Relaxed structures from a DFT study of As on N's site in AlN (P63mc)

They can include metastable forms and reference structures, such as a clean host or a free molecule. Learned potentials proposed many of the starting structures, and made any amorphous part.

A periodic cell (Al150AsN149, charge +2, net moment 2 μB), relaxed in HSE06:
300
Lattice="15.5237 0 0 -7.7618 13.4439 0 0 0 14.9044" pbc="T T T"
Al 4.656 6.257 1.703
N 4.656 4.409 1.802
N 3.063 7.199 1.826
N 6.249 7.198 1.827
N 0.001 1.795 1.896
N 3.102 1.776 1.888
N 6.211 1.776 1.888
N 9.312 1.795 1.896
N 12.418 1.795 1.894
N -1.551 4.481 1.896
N 1.561 4.484 1.897
N 7.752 4.484 1.897
N 10.864 4.481 1.896
N -3.106 7.171 1.893
N -0.004 7.171 1.897
N 9.316 7.171 1.897
N -4.657 9.857 1.896
N -1.554 9.857 1.896
N 1.546 9.866 1.892
N 4.656 9.859 1.898
N 7.766 9.866 1.892
N -6.208 12.544 1.889
N -3.106 12.54 1.894
N -0.004 12.544 1.889
N 3.104 12.552 1.896
N 6.209 12.552 1.896
Al 1.545 0.887 2.474
Al 4.656 0.883 2.475
Al 7.768 0.887 2.474
Al 10.868 0.902 2.48
Al 13.969 0.902 2.48
Al -0.003 3.584 2.482
Al 3.097 3.558 2.467
Al 6.216 3.558 2.467
Al 9.316 3.583 2.482
Al 12.418 3.584 2.48
Al -1.56 6.271 2.474
Al 1.541 6.273 2.466
Al 7.771 6.273 2.466
Al 10.872 6.271 2.474
Al -3.106 8.962 2.479
Al -0.005 8.967 2.477
Al 3.097 8.986 2.472
Al 6.215 8.986 2.471
Al 9.317 8.967 2.477
Al -4.658 11.649 2.478
Al -1.553 11.649 2.478
Al 1.549 11.664 2.474
Al 4.656 11.665 2.482
Al 7.763 11.664 2.474
As 4.654 6.241 4.196
N 1.532 0.877 4.372
N 4.656 0.881 4.382
N 7.782 0.876 4.372
N 10.869 0.908 4.377
N 13.968 0.908 4.377
N 3.066 3.499 4.374
N 6.249 3.497 4.374
N 0.004 3.592 4.382
N 9.309 3.592 4.382
N 12.419 3.588 4.378
N -1.565 6.269 4.374
N 1.529 6.284 4.379
N 7.784 6.284 4.38
N 10.878 6.268 4.374
N -3.106 8.96 4.379
N -0.001 8.967 4.385
N 9.313 8.966 4.385
N 3.062 9.059 4.377
N 6.249 9.057 4.377
N -4.66 11.648 4.379
N -1.551 11.648 4.379
N 1.545 11.686 4.372
N 4.656 11.67 4.382
N 7.767 11.686 4.372
Al 3.072 1.718 4.97
Al 6.241 1.717 4.971
Al -0.005 1.794 4.964
Al 9.319 1.793 4.964
Al 12.418 1.799 4.966
Al -1.556 4.477 4.966
Al 1.554 4.468 4.98
Al 7.759 4.467 4.98
Al 10.87 4.477 4.966
Al -3.105 7.172 4.967
Al -0.058 7.178 4.971
Al 9.372 7.178 4.971
Al -4.649 9.862 4.968
Al -1.562 9.862 4.968
Al 1.508 9.936 4.972
Al 4.656 9.897 4.981
Al 7.804 9.935 4.972
Al -6.207 12.548 4.968
Al -3.106 12.53 4.967
Al -0.004 12.548 4.968
Al 3.104 12.567 4.965
Al 6.209 12.567 4.965
Al 4.659 4.104 5.072
Al 2.804 7.408 5.107
Al 6.512 7.407 5.109
N 0.002 1.794 6.862
N 3.103 1.785 6.868
N 6.21 1.785 6.868
N 9.311 1.794 6.862
N 12.418 1.796 6.863
N 4.657 4.448 6.905
N -1.552 4.484 6.862
N 1.559 4.484 6.876
N 7.754 4.484 6.876
N 10.865 4.484 6.862
N -3.106 7.171 6.862
N 0.002 7.17 6.865
N 3.084 7.194 6.916
N 6.228 7.193 6.916
N 9.31 7.17 6.865
N -4.658 9.857 6.863
N -1.554 9.857 6.863
N 1.551 9.864 6.87
N 4.656 9.864 6.879
N 7.761 9.864 6.869
N -6.208 12.546 6.865
N -3.106 12.542 6.863
N -0.003 12.546 6.865
N 3.102 12.552 6.863
N 6.211 12.552 6.863
Al 1.544 0.89 7.457
Al 4.656 0.884 7.457
Al 7.768 0.89 7.457
Al 10.867 0.902 7.451
Al 13.969 0.902 7.451
Al -0.008 3.581 7.452
Al 3.082 3.563 7.494
Al 6.231 3.563 7.494
Al 9.321 3.581 7.452
Al 12.418 3.586 7.451
Al -1.56 6.271 7.456
Al 1.527 6.261 7.496
Al 4.656 6.268 7.46
Al 7.786 6.26 7.496
Al 10.873 6.271 7.456
Al -3.106 8.963 7.454
Al -0.006 8.968 7.458
Al 3.103 9.005 7.506
Al 6.209 9.005 7.506
Al 9.319 8.967 7.458
Al -4.657 11.649 7.454
Al -1.554 11.649 7.454
Al 1.55 11.664 7.459
Al 4.656 11.672 7.455
Al 7.762 11.664 7.459
N 1.549 0.895 9.349
N 4.656 0.892 9.349
N 7.763 0.895 9.349
N 10.866 0.899 9.347
N 13.97 0.899 9.347
N -0.002 3.585 9.346
N 9.315 3.585 9.346
N 12.418 3.587 9.347
N -1.553 6.274 9.348
N 10.865 6.274 9.348
N -3.106 8.962 9.348
N -0.001 8.963 9.35
N 9.313 8.963 9.35
N -4.659 11.65 9.348
N -1.553 11.65 9.348
N 4.656 11.657 9.349
N 3.103 3.583 9.378
N 6.209 3.583 9.378
N 1.552 6.275 9.378
N 4.656 6.273 9.358
N 7.76 6.275 9.378
N 3.104 8.966 9.385
N 6.208 8.966 9.385
N 1.553 11.654 9.351
N 7.76 11.653 9.351
Al -0.004 1.792 9.936
Al 3.103 1.777 9.941
Al 6.21 1.777 9.941
Al 9.316 1.792 9.936
Al 12.418 1.795 9.934
Al -1.556 4.481 9.936
Al 1.54 4.474 9.947
Al 7.773 4.474 9.947
Al 10.869 4.481 9.936
Al -3.106 7.171 9.937
Al -0.012 7.176 9.943
Al 9.325 7.176 9.944
Al -4.655 9.86 9.937
Al -1.557 9.86 9.937
Al 1.539 9.868 9.946
Al 7.773 9.868 9.946
Al -6.209 12.547 9.937
Al -3.106 12.542 9.936
Al -0.002 12.547 9.937
Al 3.103 12.555 9.938
Al 6.209 12.555 9.938
Al 4.656 4.48 9.959
Al 3.106 7.17 9.962
Al 6.207 7.17 9.962
Al 4.656 9.878 9.954
N -0.001 1.792 11.832
N 3.104 1.781 11.83
N 6.209 1.781 11.83
N 9.314 1.792 11.832
N 12.418 1.794 11.831
N -1.554 4.482 11.832
N 1.543 4.477 11.834
N 7.77 4.477 11.834
N 10.867 4.482 11.832
N -3.106 7.171 11.832
N -0.008 7.174 11.834
N 9.321 7.174 11.834
N -4.656 9.858 11.833
N -1.555 9.858 11.833
N 1.543 9.864 11.835
N 4.656 9.871 11.839
N 7.769 9.864 11.835
N -6.209 12.546 11.831
N -3.106 12.543 11.831
N -0.002 12.546 11.831
N 3.103 12.55 11.833
N 6.209 12.55 11.833
N 4.656 4.487 11.875
N 3.111 7.166 11.878
N 6.201 7.166 11.878
Al 1.546 0.89 12.416
Al 4.656 0.886 12.417
Al 7.766 0.89 12.416
Al 10.868 0.899 12.419
Al 13.969 0.899 12.419
Al -0.011 3.579 12.421
Al 3.083 3.566 12.399
Al 6.229 3.566 12.399
Al 9.324 3.579 12.421
Al 12.418 3.584 12.418
Al -1.56 6.272 12.419
Al 1.528 6.265 12.404
Al 7.784 6.265 12.404
Al 10.872 6.272 12.419
Al -3.106 8.963 12.419
Al -0.008 8.966 12.421
Al 3.099 8.988 12.404
Al 6.213 8.988 12.405
Al 9.32 8.966 12.421
Al -4.657 11.65 12.418
Al -1.554 11.65 12.417
Al 1.55 11.659 12.419
Al 4.656 11.667 12.424
Al 7.763 11.659 12.419
Al 4.656 6.271 12.455
N 1.543 0.889 14.312
N 4.656 0.891 14.314
N 7.769 0.889 14.312
N 10.868 0.899 14.315
N 13.969 0.899 14.315
N -0.006 3.582 14.318
N 3.075 3.557 14.29
N 6.238 3.557 14.29
N 9.319 3.582 14.318
N 12.418 3.585 14.315
N -1.56 6.271 14.316
N 1.521 6.262 14.298
N 7.792 6.262 14.298
N 10.872 6.271 14.316
N -3.106 8.962 14.316
N -0.002 8.962 14.319
N 3.098 8.996 14.298
N 6.214 8.996 14.298
N 9.314 8.962 14.319
N -4.658 11.649 14.315
N -1.553 11.649 14.315
N 1.552 11.66 14.314
N 4.656 11.661 14.32
N 7.761 11.659 14.315
N 4.656 6.269 14.467
Al 4.656 4.355 14.805
Al 3.008 7.227 14.812
Al 6.304 7.227 14.812
Al -0.005 1.789 14.901
Al 3.094 1.765 14.895
Al 6.219 1.765 14.895
Al 9.318 1.789 14.901
Al 12.418 1.794 14.901
Al -1.558 4.478 14.902
Al 1.539 4.471 14.896
Al 7.773 4.471 14.896
Al 10.871 4.478 14.902
Al -3.106 7.171 14.9
Al -0.024 7.172 14.9
Al 9.337 7.172 14.9
Al -4.654 9.86 14.902
Al -1.557 9.86 14.901
Al 1.537 9.88 14.899
Al 4.656 9.878 14.898
Al 7.776 9.88 14.899
Al -6.209 12.546 14.898
Al -3.106 12.54 14.9
Al -0.003 12.546 14.898
Al 3.103 12.556 14.902
Al 6.209 12.556 14.902

A periodic cell (Al150AsN149, charge +1, net moment 1 μB), relaxed in HSE06:
300
Lattice="15.5237 0 0 -7.7618 13.4439 0 0 0 14.9044" pbc="T T T"
N 4.656 4.421 1.818
Al 4.656 6.274 1.833
N 3.052 7.2 1.818
N 6.261 7.2 1.818
N -0.001 1.793 1.896
N 3.102 1.781 1.889
N 6.211 1.781 1.889
N 9.313 1.793 1.896
N 12.418 1.793 1.894
N -1.553 4.481 1.896
N 1.557 4.485 1.898
N 7.755 4.485 1.898
N 10.865 4.481 1.896
N -3.106 7.174 1.889
N -0.012 7.174 1.889
N 9.324 7.174 1.889
N -4.655 9.861 1.894
N -1.556 9.861 1.894
N 1.543 9.867 1.889
N 4.656 9.852 1.898
N 7.77 9.867 1.889
N -6.208 12.546 1.889
N -3.106 12.545 1.894
N -0.004 12.546 1.889
N 3.104 12.548 1.896
N 6.208 12.548 1.896
Al 1.546 0.889 2.477
Al 4.656 0.889 2.478
Al 7.766 0.889 2.477
Al 10.868 0.898 2.482
Al 13.968 0.898 2.482
Al -0.003 3.584 2.485
Al 3.096 3.567 2.478
Al 6.216 3.567 2.478
Al 9.316 3.584 2.485
Al 12.418 3.583 2.482
Al -1.562 6.273 2.477
Al 1.532 6.277 2.479
Al 7.781 6.277 2.478
Al 10.874 6.273 2.477
Al -3.106 8.963 2.479
Al -0.007 8.967 2.479
Al 3.092 8.978 2.479
Al 6.221 8.978 2.479
Al 9.32 8.967 2.478
Al -4.658 11.651 2.479
Al -1.554 11.651 2.479
Al 1.548 11.659 2.477
Al 4.656 11.654 2.485
Al 7.765 11.659 2.477
As 4.656 6.274 4.306
N 1.531 0.874 4.374
N 4.656 0.882 4.384
N 7.781 0.874 4.374
N 10.87 0.899 4.379
N 13.966 0.899 4.379
N 3.058 3.492 4.378
N 6.254 3.492 4.378
N -0.004 3.584 4.383
N 9.316 3.584 4.383
N 12.418 3.581 4.379
N -1.583 6.268 4.374
N 1.448 6.281 4.379
N 7.864 6.281 4.378
N 10.896 6.268 4.374
N -3.106 8.963 4.379
N -0.014 8.97 4.384
N 3.046 9.049 4.379
N 6.266 9.049 4.378
N 9.326 8.97 4.384
N -4.658 11.652 4.379
N -1.553 11.652 4.379
N 1.542 11.681 4.374
N 4.656 11.655 4.383
N 7.77 11.681 4.374
Al 3.071 1.723 4.972
Al 6.241 1.723 4.972
Al -0.007 1.79 4.964
Al 9.319 1.79 4.964
Al 12.418 1.793 4.966
Al -1.559 4.478 4.964
Al 1.547 4.479 4.972
Al 7.766 4.479 4.972
Al 10.871 4.478 4.964
Al -3.106 7.173 4.969
Al -0.077 7.177 4.972
Al 9.39 7.177 4.972
Al -4.647 9.865 4.968
Al -1.564 9.865 4.968
Al 1.508 9.922 4.972
Al 4.656 9.865 4.973
Al 7.805 9.922 4.972
Al -6.208 12.547 4.969
Al -3.106 12.535 4.968
Al -0.003 12.547 4.969
Al 3.104 12.555 4.964
Al 6.208 12.555 4.964
Al 4.656 4.136 5.058
Al 2.805 7.343 5.059
Al 6.508 7.343 5.059
N -0.001 1.791 6.863
N 3.101 1.782 6.871
N 6.212 1.782 6.871
N 9.313 1.791 6.863
N 12.418 1.793 6.864
N 4.656 4.439 6.91
N -1.555 4.483 6.863
N 1.554 4.483 6.874
N 7.758 4.483 6.874
N 10.867 4.483 6.863
N -3.106 7.173 6.866
N -0.012 7.173 6.871
N 3.066 7.192 6.911
N 6.246 7.192 6.911
N 9.324 7.173 6.871
N -4.655 9.861 6.865
N -1.557 9.861 6.865
N 1.544 9.867 6.871
N 4.656 9.856 6.874
N 7.769 9.867 6.871
N -6.208 12.547 6.866
N -3.106 12.544 6.865
N -0.003 12.547 6.866
N 3.102 12.549 6.863
N 6.21 12.548 6.863
Al -0.008 3.581 7.449
Al 9.32 3.581 7.449
Al 4.656 6.274 7.433
Al 4.656 11.66 7.449
Al 1.544 0.89 7.458
Al 4.656 0.888 7.457
Al 7.768 0.89 7.458
Al 10.867 0.898 7.45
Al 13.969 0.897 7.45
Al 3.082 3.566 7.486
Al 6.23 3.566 7.486
Al 12.418 3.583 7.45
Al -1.562 6.271 7.458
Al 1.523 6.265 7.486
Al 7.789 6.265 7.486
Al 10.875 6.271 7.458
Al -3.106 8.964 7.455
Al -0.009 8.967 7.457
Al 3.098 8.992 7.486
Al 6.215 8.992 7.486
Al 9.321 8.967 7.457
Al -4.657 11.651 7.455
Al -1.554 11.651 7.455
Al 1.549 11.661 7.458
Al 7.763 11.661 7.458
N 10.866 0.897 9.347
N 13.97 0.897 9.347
N -0.004 3.583 9.346
N 9.317 3.583 9.346
N 12.418 3.584 9.347
N 4.656 6.274 9.342
N 4.656 11.656 9.346
N 1.549 0.895 9.351
N 4.656 0.894 9.351
N 7.764 0.895 9.351
N 3.1 3.582 9.374
N 6.212 3.582 9.374
N -1.556 6.272 9.351
N 1.547 6.273 9.374
N 7.766 6.273 9.374
N 10.868 6.272 9.351
N -3.106 8.963 9.35
N -0.003 8.964 9.351
N 3.103 8.968 9.374
N 6.21 8.968 9.374
N 9.316 8.964 9.351
N -4.658 11.652 9.35
N -1.553 11.652 9.35
N 1.552 11.655 9.351
N 7.761 11.655 9.351
Al -0.004 1.791 9.936
Al 3.102 1.781 9.94
Al 6.21 1.781 9.94
Al 9.317 1.791 9.936
Al 12.418 1.793 9.934
Al -1.556 4.479 9.936
Al 1.54 4.475 9.943
Al 4.656 4.484 9.945
Al 7.773 4.475 9.943
Al 10.869 4.479 9.936
Al -3.106 7.171 9.937
Al -0.012 7.175 9.94
Al 3.106 7.169 9.945
Al 6.207 7.169 9.945
Al 9.324 7.175 9.94
Al -4.655 9.861 9.937
Al -1.556 9.861 9.937
Al 1.542 9.866 9.94
Al 4.656 9.873 9.943
Al 7.77 9.866 9.94
Al -6.21 12.547 9.937
Al -3.106 12.545 9.937
Al -0.002 12.547 9.937
Al 3.104 12.552 9.936
Al 6.208 12.552 9.936
N -0.002 1.792 11.832
N 3.104 1.784 11.831
N 6.209 1.784 11.831
N 9.315 1.792 11.832
N 12.418 1.793 11.831
N -1.555 4.481 11.832
N 1.543 4.476 11.831
N 7.77 4.476 11.831
N 10.867 4.481 11.832
N -3.106 7.172 11.832
N -0.009 7.175 11.831
N 9.321 7.175 11.831
N -4.656 9.86 11.832
N -1.555 9.86 11.832
N 1.544 9.864 11.831
N 4.656 9.869 11.832
N 7.769 9.864 11.831
N -6.209 12.547 11.832
N -3.106 12.546 11.832
N -0.002 12.547 11.832
N 3.104 12.549 11.832
N 6.209 12.549 11.832
N 4.656 4.488 11.86
N 3.11 7.167 11.861
N 6.203 7.167 11.861
Al 1.547 0.893 12.417
Al 4.656 0.89 12.418
Al 7.765 0.893 12.417
Al 10.867 0.897 12.419
Al 13.969 0.897 12.419
Al -0.009 3.581 12.422
Al 3.088 3.572 12.4
Al 6.224 3.572 12.4
Al 9.321 3.581 12.422
Al 12.418 3.584 12.419
Al -1.559 6.272 12.418
Al 1.533 6.267 12.4
Al 4.656 6.274 12.448
Al 7.78 6.267 12.4
Al 10.871 6.272 12.418
Al -3.106 8.964 12.418
Al -0.006 8.966 12.418
Al 3.1 8.983 12.4
Al 6.212 8.983 12.4
Al 9.319 8.966 12.418
Al -4.657 11.651 12.418
Al -1.554 11.651 12.418
Al 1.55 11.657 12.418
Al 4.656 11.661 12.422
Al 7.762 11.657 12.418
N 1.545 0.893 14.313
N 4.656 0.894 14.314
N 7.767 0.892 14.313
N 10.867 0.897 14.316
N 13.969 0.897 14.316
N -0.005 3.583 14.319
N 3.081 3.566 14.292
N 6.231 3.566 14.292
N 9.318 3.583 14.318
N 12.418 3.584 14.316
N -1.56 6.271 14.313
N 1.523 6.264 14.292
N 7.789 6.264 14.292
N 10.872 6.271 14.313
N -3.106 8.963 14.314
N -0.003 8.964 14.314
N 3.098 8.992 14.292
N 6.214 8.992 14.292
N 9.315 8.964 14.314
N -4.658 11.651 14.314
N -1.554 11.651 14.314
N 1.551 11.659 14.313
N 4.656 11.657 14.319
N 7.761 11.659 14.313
N 4.656 6.274 14.433
Al 4.656 4.388 14.823
Al 3.023 7.217 14.823
Al 6.29 7.217 14.823
Al -0.004 1.79 14.903
Al 3.096 1.775 14.897
Al 6.216 1.775 14.897
Al 9.317 1.79 14.903
Al 12.418 1.793 14.902
Al -1.557 4.48 14.903
Al 1.542 4.476 14.898
Al 7.77 4.476 14.898
Al 10.87 4.48 14.903
Al -3.106 7.172 14.899
Al -0.02 7.173 14.898
Al 9.333 7.173 14.898
Al -4.655 9.861 14.901
Al -1.556 9.861 14.901
Al 1.54 9.875 14.898
Al 4.656 9.87 14.898
Al 7.773 9.875 14.898
Al -6.209 12.547 14.899
Al -3.106 12.544 14.901
Al -0.002 12.547 14.899
Al 3.103 12.552 14.903
Al 6.209 12.552 14.903

A periodic cell (Al150AsN149), relaxed in HSE06:
300
Lattice="15.5237 0 0 -7.7618 13.4439 0 0 0 14.9044" pbc="T T T"
Al -0.002 1.792 0.002
Al 9.315 1.792 0.002
Al 12.418 1.792 0.002
Al -1.554 4.48 0.002
Al 10.867 4.48 0.002
Al -3.105 7.171 -0.001
Al -4.657 9.859 0
Al -1.554 9.859 0
Al -6.209 12.547 -0.001
Al -3.105 12.547 0
Al -0.001 12.547 -0.001
Al 3.104 12.549 0.002
Al 6.209 12.549 0.002
N 4.657 4.417 1.783
N 3.048 7.202 1.783
N 6.265 7.202 1.783
N -0.001 1.794 1.9
N 3.102 1.783 1.891
N 6.211 1.783 1.891
N 9.314 1.794 1.9
N 12.418 1.792 1.898
N -1.552 4.48 1.9
N 1.56 4.486 1.898
N 7.753 4.486 1.898
N 10.865 4.48 1.9
N -3.105 7.173 1.893
N -0.01 7.173 1.89
N 9.323 7.173 1.891
N 4.657 9.849 1.898
N -4.655 9.86 1.897
N -1.555 9.86 1.897
N 1.545 9.866 1.89
N 7.768 9.866 1.891
N -6.208 12.546 1.893
N -3.105 12.545 1.897
N -0.003 12.546 1.893
N 3.106 12.547 1.9
N 6.208 12.547 1.9
Al 4.657 6.274 2.062
Al 1.55 0.892 2.479
Al 4.657 0.893 2.479
Al 7.763 0.892 2.479
Al 10.867 0.897 2.485
Al 13.97 0.897 2.485
Al 0.005 3.588 2.487
Al 3.114 3.579 2.476
Al 6.199 3.579 2.476
Al 9.308 3.588 2.487
Al 12.418 3.584 2.485
Al -1.557 6.274 2.479
Al 1.552 6.285 2.476
Al 7.761 6.285 2.476
Al 10.87 6.274 2.479
Al -3.105 8.962 2.481
Al -0.003 8.964 2.479
Al 3.094 8.957 2.476
Al 6.219 8.957 2.476
Al 9.316 8.964 2.479
Al 4.657 11.645 2.487
Al -4.658 11.651 2.481
Al -1.553 11.651 2.481
Al 1.55 11.655 2.479
Al 7.764 11.655 2.479
As 4.657 6.274 4.332
N 1.533 0.874 4.376
N 4.657 0.879 4.385
N 7.78 0.874 4.376
N 10.869 0.898 4.382
N 13.967 0.898 4.382
N 3.067 3.495 4.382
N 6.246 3.495 4.382
N 0 3.585 4.386
N 9.313 3.585 4.386
N 12.418 3.581 4.382
N -1.581 6.269 4.376
N 1.455 6.286 4.382
N 7.858 6.286 4.382
N 10.895 6.269 4.376
N -3.105 8.963 4.382
N -0.016 8.971 4.385
N 3.045 9.04 4.382
N 6.268 9.04 4.382
N 9.329 8.971 4.385
N -4.657 11.651 4.382
N -1.553 11.651 4.382
N 1.542 11.678 4.376
N 4.657 11.651 4.386
N 7.771 11.678 4.376
Al 3.076 1.731 4.972
Al 6.237 1.731 4.972
Al -0.004 1.792 4.965
Al 9.317 1.792 4.965
Al 12.418 1.793 4.967
Al -1.555 4.479 4.965
Al 1.559 4.485 4.971
Al 7.755 4.485 4.971
Al 10.868 4.479 4.965
Al -3.105 7.172 4.97
Al -0.068 7.176 4.972
Al 9.381 7.176 4.972
Al -4.648 9.864 4.97
Al -1.563 9.864 4.97
Al 1.513 9.914 4.972
Al 4.657 9.851 4.97
Al 7.8 9.914 4.972
Al -6.208 12.546 4.97
Al -3.105 12.536 4.97
Al -0.003 12.546 4.97
Al 3.105 12.551 4.965
Al 6.208 12.551 4.965
Al 4.657 4.175 5.087
Al 2.838 7.323 5.087
Al 6.475 7.324 5.087
N -0.001 1.79 6.865
N 3.098 1.776 6.873
N 6.215 1.776 6.873
N 9.314 1.79 6.865
N 12.418 1.792 6.866
N 4.657 4.411 6.949
N -1.555 4.482 6.865
N 1.554 4.483 6.876
N 7.759 4.483 6.876
N 10.868 4.482 6.865
N -3.105 7.173 6.868
N -0.018 7.173 6.873
N 3.043 7.205 6.949
N 6.27 7.205 6.949
N 9.331 7.173 6.873
N -4.653 9.861 6.868
N -1.557 9.861 6.868
N 1.54 9.872 6.873
N 4.657 9.856 6.876
N 7.773 9.872 6.873
N -6.207 12.546 6.868
N -3.105 12.543 6.868
N -0.003 12.546 6.868
N 3.102 12.549 6.865
N 6.211 12.549 6.865
Al -0.005 3.582 7.448
Al 9.318 3.582 7.448
Al 4.657 6.274 7.39
Al 4.657 11.657 7.449
Al 1.545 0.889 7.459
Al 4.657 0.888 7.457
Al 7.768 0.889 7.459
Al 10.867 0.897 7.452
Al 13.969 0.897 7.452
Al 3.082 3.56 7.493
Al 6.231 3.56 7.493
Al 12.418 3.584 7.452
Al -1.563 6.271 7.459
Al 1.519 6.267 7.493
Al 7.794 6.267 7.493
Al 10.876 6.271 7.459
Al -3.105 8.963 7.456
Al -0.008 8.967 7.457
Al 3.094 8.994 7.493
Al 6.219 8.994 7.493
Al 9.321 8.967 7.457
Al -4.657 11.651 7.456
Al -1.554 11.651 7.456
Al 1.549 11.661 7.459
Al 7.764 11.661 7.459
N 10.867 0.897 9.349
N 13.97 0.897 9.349
N -0.008 3.581 9.346
N 9.321 3.581 9.346
N 12.418 3.584 9.349
N 4.657 6.274 9.323
N 4.657 11.66 9.346
N 1.547 0.893 9.353
N 4.657 0.892 9.352
N 7.766 0.893 9.353
N 3.092 3.575 9.378
N 6.222 3.575 9.378
N -1.558 6.272 9.353
N 1.537 6.268 9.378
N 7.776 6.268 9.378
N 10.871 6.272 9.353
N -3.105 8.962 9.353
N -0.004 8.965 9.353
N 3.102 8.979 9.378
N 6.211 8.979 9.378
N 9.317 8.965 9.353
N -4.658 11.652 9.353
N -1.553 11.652 9.353
N 1.551 11.657 9.353
N 7.762 11.657 9.353
Al -0.004 1.791 9.938
Al 3.102 1.78 9.943
Al 6.211 1.78 9.943
Al 9.317 1.791 9.938
Al 12.418 1.793 9.937
Al -1.556 4.479 9.938
Al 1.538 4.473 9.944
Al 4.657 4.484 9.922
Al 7.775 4.473 9.944
Al 10.869 4.479 9.938
Al -3.105 7.171 9.941
Al -0.012 7.174 9.943
Al 3.107 7.169 9.922
Al 6.207 7.169 9.922
Al 9.325 7.174 9.943
Al -4.655 9.86 9.94
Al -1.555 9.86 9.94
Al 1.542 9.867 9.943
Al 4.657 9.875 9.945
Al 7.771 9.867 9.943
Al -6.21 12.547 9.941
Al -3.105 12.545 9.94
Al -0.001 12.547 9.941
Al 3.105 12.551 9.938
Al 6.208 12.551 9.938
N -0.002 1.791 11.835
N 3.104 1.78 11.832
N 6.21 1.78 11.832
N 9.315 1.791 11.835
N 12.418 1.792 11.835
N -1.555 4.48 11.835
N 1.541 4.475 11.829
N 4.657 4.481 11.831
N 7.773 4.475 11.829
N 10.868 4.48 11.835
N -3.105 7.171 11.836
N -0.011 7.176 11.832
N 3.104 7.17 11.831
N 6.209 7.17 11.831
N 9.324 7.175 11.832
N -4.655 9.86 11.835
N -1.556 9.86 11.835
N 1.542 9.866 11.832
N 4.657 9.872 11.829
N 7.771 9.865 11.832
N -6.209 12.547 11.836
N -3.105 12.545 11.835
N -0.001 12.547 11.836
N 3.104 12.55 11.835
N 6.209 12.55 11.835
Al 1.549 0.894 12.422
Al 4.657 0.891 12.421
Al 7.764 0.894 12.422
Al 10.867 0.897 12.423
Al 13.97 0.897 12.423
Al -0.006 3.582 12.426
Al 3.094 3.576 12.395
Al 6.219 3.576 12.395
Al 9.319 3.582 12.426
Al 12.418 3.584 12.423
Al -1.556 6.273 12.422
Al 1.539 6.269 12.395
Al 4.657 6.274 12.411
Al 7.774 6.269 12.395
Al 10.869 6.273 12.422
Al -3.105 8.963 12.422
Al -0.005 8.965 12.421
Al 3.102 8.976 12.395
Al 6.211 8.976 12.395
Al 9.318 8.965 12.421
Al -4.657 11.651 12.422
Al -1.553 11.651 12.422
Al 1.551 11.655 12.422
Al 4.657 11.657 12.426
Al 7.762 11.655 12.422
N 1.547 0.893 14.317
N 4.657 0.894 14.316
N 7.766 0.893 14.317
N 10.867 0.897 14.32
N 13.97 0.897 14.32
N -0.004 3.583 14.322
N 3.084 3.57 14.282
N 6.229 3.57 14.282
N 9.317 3.583 14.322
N 12.418 3.584 14.32
N -1.558 6.271 14.317
N 1.529 6.265 14.282
N 4.657 6.274 14.333
N 7.784 6.265 14.282
N 10.871 6.271 14.317
N -3.105 8.963 14.318
N -0.002 8.964 14.316
N 3.101 8.987 14.282
N 6.212 8.987 14.282
N 9.315 8.964 14.316
N -4.657 11.651 14.318
N -1.553 11.651 14.318
N 1.551 11.657 14.317
N 4.657 11.655 14.322
N 7.762 11.657 14.317
Al 4.657 4.428 14.82
Al 3.058 7.197 14.82
Al 6.255 7.197 14.82
Al 3.1 1.787 14.899
Al 6.213 1.787 14.899
Al 1.552 4.481 14.896
Al 7.762 4.481 14.896
Al -0.007 7.17 14.899
Al 9.321 7.17 14.899
Al 1.549 9.865 14.899
Al 4.657 9.859 14.896
Al 7.764 9.865 14.899
